Relaxed crystal structures

CaAl2O(BO3)2 (R32), relaxed in r2SCAN+rVV10:
{"group": "R32", "cell": {"a": 4.792, "c": 23.528}, "sites": [["Ca", "3a", 0, 0, 0], ["Al", "6c", 0, 0, 0.4288], ["B", "6c", 0, 0, 0.2677], ["O", "3b", 0, 0, 0.5], ["O", "18f", 0.3999, 0.3685, 0.0637]]}

CaAl2O(BO3)2 (R32), relaxed in r2SCAN:
{"group": "R32", "cell": {"a": 4.802, "c": 23.596}, "sites": [["Ca", "3a", 0, 0, 0], ["Al", "6c", 0, 0, 0.4289], ["B", "6c", 0, 0, 0.2675], ["O", "3b", 0, 0, 0.5], ["O", "18f", 0.4011, 0.3696, 0.0638]]}

NaCaBS3 (P-6), relaxed in r2SCAN+rVV10:
{"group": "P-6", "cell": {"a": 6.181, "c": 3.751}, "sites": [["B", "1a", 0, 0, 0], ["S", "3j", 0.3006, 0.0093, 0], ["Ca", "1f", "2/3", "1/3", 0.5], ["Na", "1d", "1/3", "2/3", 0.5]]}

LiCaBS3 (P-62c), relaxed in r2SCAN+rVV10:
{"group": "P-62c", "cell": {"a": 6.237, "c": 7.709}, "sites": [["Ca", "2a", 0, 0, 0], ["Li", "2c", "1/3", "2/3", 0.25], ["B", "2d", "2/3", "1/3", 0.25], ["S", "6h", 0.361, 0.3033, 0.25]]}

CaBe2BN3 (Amm2), relaxed in r2SCAN+rVV10:
{"group": "Amm2", "cell": {"a": 4.142, "b": 8.28, "c": 4.678}, "sites": [["Ca", "2b", 0.5, 0, 0.646], ["B", "2a", 0, 0, -0.0091], ["Be", "4d", 0, 0.1753, 0.4701], ["N", "2a", 0, 0, 0.3015], ["N", "4d", 0, 0.1508, 0.8203]]}

CaB6N6Cl2 (P3), relaxed in r2SCAN+rVV10:
{"group": "P3", "cell": {"a": 4.32, "c": 12.417}, "sites": [["Ca", "1a", 0, 0, 0], ["Cl", "1b", "1/3", "2/3", 0.1021], ["Cl", "1c", "2/3", "1/3", 0.8974], ["B", "3d", 0.3334, -0.0001, 0.3677], ["N", "3d", 0.6668, 0.0001, 0.3676], ["B", "1a", 0, 0, 0.6307], ["B", "1b", "1/3", "2/3", 0.6309], ["B", "1c", "2/3", "1/3", 0.6312], ["N", "3d", 0.3332, -0.0001, 0.6309]]}

CaB6N6H2 (P3), relaxed in r2SCAN+rVV10:
{"group": "P3", "cell": {"a": 4.304, "c": 10.258}, "sites": [["Ca", "1a", 0, 0, 0], ["H", "1b", "1/3", "2/3", 0.0628], ["H", "1c", "2/3", "1/3", 0.9417], ["B", "3d", 0.3337, -0.0002, 0.3449], ["N", "3d", 0.6674, 0.0003, 0.3452], ["N", "1a", 0, 0, 0.6727], ["N", "1b", "1/3", "2/3", 0.6659], ["N", "1c", "2/3", "1/3", 0.6562], ["B", "3d", 0.666, 0.0009, 0.6649]]}

CaB2S4 (I-4), relaxed in r2SCAN+rVV10:
{"group": "I-4", "cell": {"a": 5.793, "c": 7.348}, "sites": [["Ca", "2a", 0, 0, 0], ["B", "2b", 0, 0, 0.5], ["B", "2c", 0, 0.5, 0.25], ["S", "8g", 0.268, 0.3446, 0.1437]]}
